Relaxed structures: I4/mmm Bi2O2Se(103) on C2/c SnNb2O6(11-1)

2 cells of Bi2O2Se(103) on 1 of SnNb2O6(11-1), with [010] along [011]; the film is strained by +3.2% and −5.0% in the plane and +1.0% along its normal. The learned potential PET-MAD placed the film on the substrate, for up to three pairs of terminations. DFT then relaxed up to 6 Å on each side of the interface, with the rest of the substrate held and the rest of the film rigid, and the same atoms of each slab alone.

The strained slab of I4/mmm Bi2O2Se(103) alone (32 Bi, 32 O and 16 Se atoms), relaxed in r2SCAN+rVV10:
80
Lattice="7.3882 0 0 -1.7219 8.713 0 0 0 34.56" pbc="T T F"
O 0.667 5.351 6.633
O 4.361 5.35 6.633
Bi 0.664 2.952 7.279
Bi 4.358 2.952 7.279
Se 2.506 0.616 7.515
Se 6.2 0.616 7.515
Bi -1.202 6.133 7.551
Bi 2.492 6.133 7.551
O 2.513 4.03 8.145
O 6.207 4.03 8.145
O 0.667 2.643 9.468
O 4.361 2.644 9.468
Bi 0.664 0.316 9.93
Bi 4.358 0.317 9.93
Se 0.734 6.338 10.13
Se 4.428 6.338 10.129
Bi 2.507 3.517 10.469
Bi 6.201 3.517 10.469
O 2.501 1.328 10.965
O 6.195 1.328 10.965
O -1.075 8.52 12.284
O 2.619 8.52 12.284
Bi -1.095 6.257 12.83
Bi 2.599 6.257 12.83
Se 0.699 3.51 13.022
Se 4.393 3.51 13.022
Bi 2.49 0.764 13.219
Bi 6.184 0.764 13.219
O 0.749 7.214 13.763
O 4.443 7.214 13.763
O -1.115 5.754 15.122
O 2.579 5.754 15.122
Bi 2.559 3.491 15.669
Bi 6.253 3.491 15.669
Se 0.659 0.744 15.861
Se 4.354 0.744 15.861
Bi 0.728 6.711 16.058
Bi 4.422 6.711 16.058
O 0.709 4.449 16.601
O 4.404 4.449 16.601
O 2.54 2.989 17.961
O 6.234 2.989 17.961
Bi 2.519 0.726 18.507
Bi 6.213 0.726 18.507
Se -1.102 6.692 18.699
Se 2.592 6.692 18.699
Bi 0.689 3.946 18.896
Bi 4.383 3.946 18.896
O 0.67 1.683 19.44
O 4.364 1.683 19.44
O 2.5 0.223 20.799
O 6.194 0.223 20.799
Bi 0.758 6.673 21.345
Bi 4.452 6.673 21.345
Se 2.552 3.926 21.538
Se 6.246 3.926 21.538
Bi 0.649 1.18 21.735
Bi 4.343 1.18 21.735
O -1.092 7.63 22.278
O 2.602 7.63 22.278
O 0.747 6.093 23.587
O 4.441 6.093 23.587
Bi 0.737 3.895 24.051
Bi 4.431 3.895 24.051
Se 2.522 1.146 24.4
Se 6.217 1.146 24.4
Bi -1.113 7.083 24.67
Bi 2.581 7.083 24.67
O 2.579 4.783 25.082
O 6.274 4.783 25.082
O 0.734 3.402 26.414
O 4.428 3.402 26.414
Bi 0.752 1.257 26.948
Bi 4.446 1.257 26.948
Se 0.751 6.896 27.011
Se 4.445 6.896 27.011
Bi 2.58 4.406 27.268
Bi 6.274 4.406 27.268
O 2.575 2.099 27.866
O 6.269 2.099 27.866
